Relaxed point defects in BaLiP (P63/mmc)

Each is one defect in a periodic cell, named by the atoms that it adds and removes. Nearby atoms may have rearranged, and its site needn't be the most stable one. Unless it was free, the lattice is the bulk crystal's, which may come from another functional.

Ba in place of one P atom (Ba17Li16P15, charge -1, atomic moments summing to 1.4 μB), relaxed in r2SCAN:
48
Lattice="-6.7774 -3.9129 -8.7195 -6.7774 -3.9129 8.7195 -11.2956 3.9129 0" pbc="T T T"
P -15.754 -1.33 -6.576
P -11.197 -1.296 -6.599
Li -9.453 -2.991 -6.469
Li -13.45 -2.622 -6.545
Ba -13.504 0.009 -4.382
Ba -11.306 -3.953 -4.286
Ba -6.846 -3.94 -4.343
Ba -9.147 0.052 -4.115
Li -15.816 -1.256 -2.369
Li -6.758 -1.316 -2.365
P -18.071 -2.577 -2.311
P -13.545 -2.587 -2.35
Li -9.045 -5.216 -2.151
P -22.566 -2.638 -2.214
P -15.779 1.294 -2.197
P -11.321 1.316 -2.157
Li -13.555 2.606 -2.213
P -9.057 -2.632 -2.061
Li -11.313 -1.337 -2.134
Li -13.546 -5.238 -1.98
Ba -15.974 -3.791 -0.312
Ba -13.579 -0.043 -0.097
Ba -4.516 -0.026 -0.086
Ba -20.303 -3.916 -0.022
Ba -11.256 -3.89 -0.018
Ba -6.751 -3.885 -0.021
Ba -8.974 -0.018 0.028
Ba -11.295 3.821 -0.009
Ba -14.167 -4.866 2.069
Li -8.984 -2.639 2.148
Li -13.459 -2.087 2.112
P -6.722 -1.337 2.15
P -13.566 2.462 2.127
Li -22.347 -2.746 2.175
Li -17.979 -2.645 2.182
P -15.787 -1.392 2.187
P -20.254 -1.325 2.155
P -11.201 -1.276 2.166
Li -15.781 1.254 2.157
Li -11.282 1.264 2.179
Ba -8.963 -0.029 4.294
Ba -11.248 -3.882 4.365
Ba -6.754 -3.895 4.359
Ba -13.565 -0.001 4.391
P -9.042 -2.632 6.459
Li -11.314 -1.326 6.469
P -13.541 -2.594 6.605
Li -15.804 -1.275 6.582

Ba in place of one P atom (Ba17Li16P15, charge -3), loosely relaxed in r2SCAN:
48
Lattice="-6.7774 -3.9129 -8.7195 -6.7774 -3.9129 8.7195 -11.2956 3.9129 0" pbc="T T T"
Li -9.363 -2.824 -6.569
Li -13.528 -2.652 -6.56
P -11.362 -1.316 -6.574
P -15.777 -1.411 -6.542
Ba -18.111 -0.046 -4.41
Ba -13.547 -0.011 -4.39
Ba -11.304 -3.969 -4.333
Ba -9.125 0.015 -4.291
Li -6.776 -1.333 -2.378
P -22.595 -2.658 -2.251
P -13.545 -2.613 -2.335
Li -15.836 -1.314 -2.31
Li -9.057 -5.226 -2.155
P -18.073 -2.649 -2.236
Li -11.288 -1.354 -2.209
P -11.308 1.276 -2.209
Li -13.539 2.604 -2.218
P -9.047 -2.655 -2.136
P -15.783 1.287 -2.148
Li -13.567 -5.28 -1.968
Ba -15.923 -3.84 -0.155
Ba -13.576 -0.025 -0.164
Ba -11.276 -3.857 -0.054
Ba -4.503 -0.039 -0.07
Ba -20.333 -3.93 -0.013
Ba -6.785 -3.91 -0.039
Ba -9.017 -0.04 -0.016
Ba -11.29 3.847 0.082
Ba -13.682 -4.417 2.139
P -20.221 -1.312 2.132
Li -22.308 -2.746 2.195
Li -9 -2.662 2.163
Li -18.024 -2.637 2.158
Li -13.477 -1.812 2.156
P -15.812 -1.374 2.164
P -6.738 -1.362 2.151
P -11.202 -1.298 2.18
Li -15.784 1.216 2.158
Li -11.312 1.219 2.183
P -13.596 2.46 2.17
Ba -8.991 -0.066 4.331
Ba -11.28 -3.881 4.368
Ba -18.069 -0.013 4.36
Ba -13.549 0.016 4.462
P -9.044 -2.665 6.463
Li -15.849 -1.321 6.55
Li -11.29 -1.346 6.511
P -13.565 -2.618 6.635

Ba in place of one P atom (Ba17Li16P15, charge +2, atomic moments summing to 0.3 μB), relaxed in r2SCAN:
48
Lattice="-6.7774 -3.9129 -8.7195 -6.7774 -3.9129 8.7195 -11.2956 3.9129 0" pbc="T T T"
Ba -8.461 -2.293 -7.047
P -11.303 -1.316 -6.575
Li -11.217 -3.849 -6.531
Li -13.529 -2.54 -6.53
P -15.791 -1.258 -6.484
Ba -15.65 -3.919 -4.359
Ba -13.444 0.029 -4.375
Ba -18.03 -0.1 -4.288
Ba -11.263 -3.901 -3.878
Li -6.757 -1.287 -2.547
Li -15.686 -1.175 -2.353
P -15.724 1.337 -2.341
P -22.459 -2.627 -2.166
P -17.979 -2.529 -2.225
P -11.203 1.322 -2.247
Li -13.439 2.627 -2.246
P -8.959 -2.567 -2.133
P -13.479 -2.511 -2.136
Li -20.215 -1.309 -2.07
Li -11.244 -1.219 -2.046
Li -13.526 -5.212 -1.795
Ba -4.589 -0.058 -0.489
Ba -15.833 -3.516 -0.193
Ba -20.252 -3.878 0.014
Ba -6.667 -3.783 -0.032
Ba -8.891 0.035 -0.032
Ba -13.509 0.082 -0.009
Ba -11.195 -3.869 0.071
Li -8.901 -2.537 2.1
P -11.185 -1.252 2.142
P -8.937 -5.147 2.164
Li -18.025 -2.538 2.184
Li -13.489 -2.447 2.216
P -15.757 -1.275 2.196
P -2.283 -1.316 2.174
P -6.59 -1.193 2.176
Li -15.737 1.303 2.227
Li -11.22 1.316 2.181
Li -22.431 -2.623 2.294
Ba -11.148 -3.796 4.303
Ba -13.439 0.052 4.344
Ba -15.879 -3.824 4.419
Ba -6.685 -3.805 4.358
P -13.489 -2.545 6.422
Li -15.624 -1.272 6.369
Li -11.203 -1.209 6.552
P -8.942 -2.556 6.71
Ba -17.734 -0.244 8.488

Ba in place of one P atom (Ba17Li16P15, charge +4, atomic moments summing to 0.2 μB), loosely relaxed in r2SCAN:
48
Lattice="-6.7774 -3.9129 -8.7195 -6.7774 -3.9129 8.7195 -11.2956 3.9129 0" pbc="T T T"
Ba -8.507 -2.316 -6.932
Li -11.278 -3.907 -6.518
Li -13.536 -2.546 -6.535
P -11.298 -1.364 -6.541
P -15.807 -1.257 -6.491
Ba -15.669 -3.889 -4.362
Ba -13.425 -0.014 -4.33
Ba -17.986 -0.142 -4.225
Ba -11.251 -3.873 -3.877
P -4.443 -2.566 -2.371
Li -6.758 -1.297 -2.385
Li -15.673 -1.181 -2.282
Li -13.439 2.622 -2.273
P -8.935 -2.553 -2.161
P -17.996 -2.531 -2.221
P -11.211 1.317 -2.23
P -22.494 -2.595 -2.076
Li -20.217 -1.304 -2.072
Li -13.512 -5.191 -1.967
P -13.48 -2.544 -2.028
Li -11.239 -1.215 -2.001
Ba -4.57 -0.044 -0.461
Ba -10.991 3.619 -0.254
Ba -15.909 -3.536 -0.213
Ba -20.24 -3.887 0.011
Ba -6.668 -3.805 0.005
Ba -8.895 0.046 0.005
Ba -13.523 0.122 -0.016
Ba -11.117 -3.829 0.056
Li -8.888 -2.528 2.148
Li -13.482 -2.301 2.148
P -8.938 -5.15 2.204
Li -18.029 -2.567 2.21
P -15.766 -1.307 2.199
P -11.188 -1.256 2.157
P -2.317 -1.292 2.2
P -6.611 -1.211 2.198
Li -15.749 1.286 2.236
Li -11.244 1.322 2.206
Li -22.289 -2.696 2.302
Ba -11.103 -3.778 4.345
Ba -6.672 -3.823 4.366
Ba -13.467 0.062 4.367
Ba -15.89 -3.754 4.506
P -13.485 -2.563 6.404
Li -15.609 -1.242 6.434
Li -11.223 -1.204 6.524
P -8.906 -2.533 6.784

Ba in place of one P atom (Ba17Li16P15, charge -2, atomic moments summing to 0.3 μB), relaxed in r2SCAN:
48
Lattice="-6.7774 -3.9129 -8.7195 -6.7774 -3.9129 8.7195 -11.2956 3.9129 0" pbc="T T T"
Li -9.327 -2.811 -6.554
Li -13.536 -2.648 -6.553
P -15.796 -1.366 -6.552
P -11.358 -1.323 -6.563
Ba -18.1 -0.031 -4.385
Ba -13.527 -0.022 -4.398
Ba -11.297 -3.971 -4.346
Ba -9.108 0.005 -4.269
Li -6.775 -1.325 -2.353
P -13.545 -2.612 -2.346
Li -15.824 -1.319 -2.316
P -22.594 -2.662 -2.222
P -18.066 -2.64 -2.229
Li -11.29 -1.345 -2.236
P -15.786 1.283 -2.179
P -11.312 1.277 -2.201
Li -13.554 2.598 -2.236
P -9.048 -2.651 -2.136
Li -20.347 -1.318 -2.136
Li -13.563 -5.266 -1.996
Ba -13.578 -0.026 -0.174
Ba -15.901 -3.856 -0.145
Ba -11.264 -3.851 -0.088
Ba -4.501 -0.039 -0.052
Ba -20.306 -3.953 -0.014
Ba -18.067 -0.003 -0.034
Ba -9.016 -0.032 -0.015
Ba -11.312 3.848 0.028
Ba -13.668 -4.431 2.135
Li -13.493 -1.78 2.145
P -6.751 -1.365 2.148
P -20.269 -1.323 2.124
Li -22.334 -2.746 2.163
Li -18.038 -2.654 2.164
Li -9.015 -2.663 2.153
P -15.829 -1.385 2.176
P -11.208 -1.314 2.173
Li -15.78 1.212 2.171
Li -11.33 1.223 2.181
P -13.596 2.46 2.172
Ba -8.993 -0.059 4.334
Ba -11.268 -3.871 4.398
Ba -18.074 -0.014 4.358
Ba -13.546 0.013 4.482
P -9.047 -2.662 6.462
Li -11.287 -1.345 6.537
P -13.556 -2.624 6.645
Li -15.842 -1.326 6.556

Ba in place of one Li atom (Ba17Li15P16, charge +1), loosely relaxed in r2SCAN:
48
Lattice="-6.7774 -3.9129 -8.7195 -6.7774 -3.9129 8.7195 -11.2956 3.9129 0" pbc="T T T"
Li -13.551 -2.632 -6.704
P -15.834 -1.296 -6.545
P -11.266 -1.311 -6.538
Li -8.98 -2.57 -6.379
Ba -11.397 -3.974 -4.413
Ba -13.549 -0.064 -4.401
Ba -18.039 0.001 -4.358
P -9.254 -2.752 -2.326
Li -20.385 -1.345 -2.263
Li -11.34 -1.335 -2.258
P -11.267 1.309 -2.265
Li -13.485 2.583 -2.259
P -11.338 -6.519 -2.188
Li -13.564 -5.217 -2.162
P -18.055 -2.609 -2.249
P -13.573 -2.642 -2.187
Li -15.782 -1.341 -2.214
P -15.587 1.194 -2.248
Ba -6.783 -1.299 -1.413
Ba -13.532 -7.794 0.001
Ba -20.344 -3.902 -0.029
Ba -15.789 -3.912 0.002
Ba -11.302 -3.931 -0.032
Ba -13.557 -0.018 -0.031
Ba -18.1 -0.369 0.114
Ba -9.361 0.184 0.13
Ba -4.207 0.153 0.082
P -6.793 -1.321 1.889
Li -4.544 -2.61 2.021
Li -9.031 -2.6 2.07
Li -11.282 -6.512 2.189
P -13.54 -5.211 2.198
Li -13.543 -2.607 2.188
P -20.337 -1.32 2.2
P -15.812 -1.329 2.168
P -11.317 -1.288 2.196
P -2.249 -1.282 2.188
Li -18.074 -2.687 2.315
Li -11.369 1.35 2.312
Ba -11.254 -3.888 4.326
Ba -6.783 -3.885 4.341
Ba -13.601 0.05 4.326
Ba -9.018 0.006 4.338
Ba -15.799 -3.88 4.368
P -9.007 -2.593 6.481
P -13.545 -2.354 6.477
Li -15.832 -1.255 6.506
Li -11.278 -1.246 6.476

One P vacancy (Ba32Li32P31, charge +3), relaxed in r2SCAN:
95
Lattice="11.2956 3.9129 -8.7195 -2.2591 11.7387 -8.7195 11.2956 3.9129 8.7195" pbc="T T T"
P 6.812 14.367 -15.26
Ba 9.028 15.498 -12.951
Ba 13.602 15.613 -13.005
Li 9.027 10.456 -10.943
P 4.515 13.028 -10.897
P 9.029 13.047 -10.914
P 13.556 13.037 -10.898
Li 6.746 14.329 -10.873
Li 11.318 14.354 -10.892
P 15.811 16.941 -10.9
P 11.286 9.12 -10.849
Ba 8.889 7.899 -8.859
Ba 2.303 11.701 -8.794
Ba 11.286 11.791 -8.794
Ba 6.753 11.748 -8.713
Ba 15.815 11.752 -8.705
Ba 13.547 15.646 -8.694
Ba 18.054 15.629 -8.706
Li 8.644 4.994 -6.543
Li 13.94 4.985 -6.537
Li 4.54 5.205 -6.541
P 2.261 6.526 -6.54
P 6.811 6.545 -6.539
Li 6.757 9.131 -6.541
Li 15.816 9.13 -6.54
Li 2.25 9.157 -6.542
Li 11.283 9.566 -6.547
P -0.053 10.448 -6.539
P 4.509 10.429 -6.541
P 9.023 10.377 -6.54
P 13.545 10.38 -6.542
Li 4.48 13.021 -6.542
Li 9.048 13.015 -6.541
Li 13.517 13.021 -6.543
Li 18.071 13.035 -6.541
P 6.765 14.327 -6.541
P 11.284 14.335 -6.54
P 15.801 14.345 -6.542
Li 20.326 16.938 -6.54
Li 15.805 16.984 -6.543
Ba 0.005 7.798 -4.378
Ba 4.49 7.826 -4.367
Ba 6.753 11.746 -4.368
Ba 15.813 11.755 -4.376
Ba 13.547 15.645 -4.387
Ba 18.05 15.628 -4.377
Ba 6.719 3.88 -4.286
Ba 11.286 11.788 -4.288
Ba 8.888 7.9 -4.221
Ba 13.675 7.895 -4.232
Li 4.517 2.569 -2.187
P 4.503 5.206 -2.164
P 9.03 5.214 -2.224
P 13.535 5.219 -2.238
Li 2.25 6.541 -2.202
Li 11.284 6.517 -2.173
Li 15.812 6.483 -2.174
P 6.773 9.122 -2.173
P 11.286 9.12 -2.227
P 15.798 9.119 -2.194
Li 4.522 10.422 -2.155
Li 18.04 10.416 -2.225
Li 13.546 10.455 -2.154
P 9.03 13.046 -2.166
P 13.556 13.037 -2.178
P 18.069 13.035 -2.186
Li 6.747 14.329 -2.205
Li 15.817 14.335 -2.198
Li 11.319 14.351 -2.188
P 2.239 1.305 -2.122
Li 6.746 6.503 -2.134
P 20.326 9.127 -2.132
Li 9.028 10.455 -2.135
Ba 2.382 3.98 -0.129
Ba 18.015 7.792 -0.075
Ba 9.029 15.496 -0.13
Ba 6.794 3.906 0.018
Ba 11.293 3.918 0.027
Ba 9.04 7.814 0.03
Ba 13.54 7.81 0.026
Ba 11.301 11.712 0.017
Ba 15.785 11.739 0.007
P 4.471 2.631 2.182
Li 9.032 5.206 2.178
Li 13.555 5.207 2.179
P 6.771 6.509 2.18
P 11.292 6.513 2.179
P 15.809 6.523 2.18
Li 11.294 9.124 2.177
P 9.036 10.432 2.18
Ba 6.793 3.905 4.341
Ba 11.293 3.918 4.333
Ba 9.04 7.813 4.329
Ba 13.54 7.81 4.334
Li 11.284 6.517 6.536

One Li vacancy (Ba32Li31P32, charge -1), relaxed in r2SCAN:
95
Lattice="11.2956 3.9129 -8.7195 -2.2591 11.7387 -8.7195 11.2956 3.9129 8.7195" pbc="T T T"
P 6.778 14.358 -15.25
Li 9.04 13.086 -15.204
P 6.778 9.136 -10.9
P 11.289 9.134 -10.899
Li 4.514 10.442 -10.898
Li 9.036 10.438 -10.899
P 4.491 13.02 -10.899
P 13.586 13.011 -10.898
P 9.037 13.057 -10.898
Li 6.716 14.318 -10.897
Li 11.353 14.316 -10.902
P 15.862 16.953 -10.899
Ba 11.294 3.925 -8.697
Ba 4.525 7.835 -8.714
Ba 9.033 7.834 -8.707
Ba 13.547 7.829 -8.697
Ba 6.777 11.736 -8.714
Ba 11.299 11.744 -8.719
Ba 2.25 11.75 -8.708
Ba 13.58 15.642 -8.726
Li 18.109 13.028 -6.59
Li 9.041 13.088 -6.599
P 6.78 14.358 -6.554
P 11.296 14.37 -6.566
Li 9.032 5.223 -6.515
Li 13.554 5.224 -6.497
P 6.78 6.52 -6.54
P 11.292 6.53 -6.546
Li 2.262 9.134 -6.534
Li 6.816 9.115 -6.491
Li 11.294 9.14 -6.515
Li 15.782 9.114 -6.483
P 4.534 10.431 -6.542
P 9.046 10.442 -6.542
P 13.55 10.437 -6.53
P 0 10.456 -6.514
Li 4.522 13.047 -6.533
Li 13.557 13.048 -6.549
P 15.83 14.344 -6.54
Li 15.815 16.96 -6.55
Ba 6.748 3.909 -4.371
Ba 0.003 7.83 -4.363
Ba 4.529 7.808 -4.365
Ba 2.287 11.728 -4.357
Ba 6.804 11.746 -4.366
Ba 15.819 11.746 -4.365
Ba 11.289 11.77 -4.366
Ba 13.545 15.662 -4.37
Ba 18.074 15.651 -4.366
Ba 11.294 4.037 -4.228
Ba 9.149 7.772 -4.222
Ba 13.448 7.776 -4.223
P 2.251 1.315 -2.179
Li -0.006 2.618 -2.179
Li 4.496 2.608 -2.179
P 8.87 5.126 -2.178
P 13.721 5.126 -2.182
P 4.478 5.206 -2.179
Li 2.253 6.509 -2.178
Li 6.724 6.49 -2.178
Li 15.876 6.495 -2.182
P 6.799 9.124 -2.18
P 15.807 9.133 -2.179
P 20.331 9.143 -2.179
P 11.296 9.328 -2.175
Li 4.549 10.421 -2.179
Li 18.074 10.441 -2.179
Li 9.042 10.505 -2.176
Li 13.554 10.511 -2.176
P 9.031 13.091 -2.178
P 13.564 13.086 -2.179
Li 6.79 14.366 -2.178
Li 11.29 14.375 -2.179
Ba 11.299 4.039 -0.136
Ba 9.147 7.772 -0.138
Ba 13.451 7.771 -0.139
Ba 6.747 3.911 0.009
Ba 4.53 7.808 0.007
Ba 18.074 7.83 0
Ba 6.804 11.746 0.007
Ba 11.288 11.773 0.006
Li 9.033 5.222 2.149
Li 13.554 5.223 2.138
Li 11.295 9.139 2.148
Li 15.782 9.113 2.119
P 4.503 2.607 2.209
P 6.779 6.52 2.179
P 11.292 6.53 2.183
P 15.799 6.519 2.153
P 9.045 10.442 2.18
P 13.551 10.435 2.165
Ba 11.294 3.925 4.339
Ba 9.032 7.834 4.345
Ba 13.548 7.829 4.336
Ba 6.779 3.918 4.359
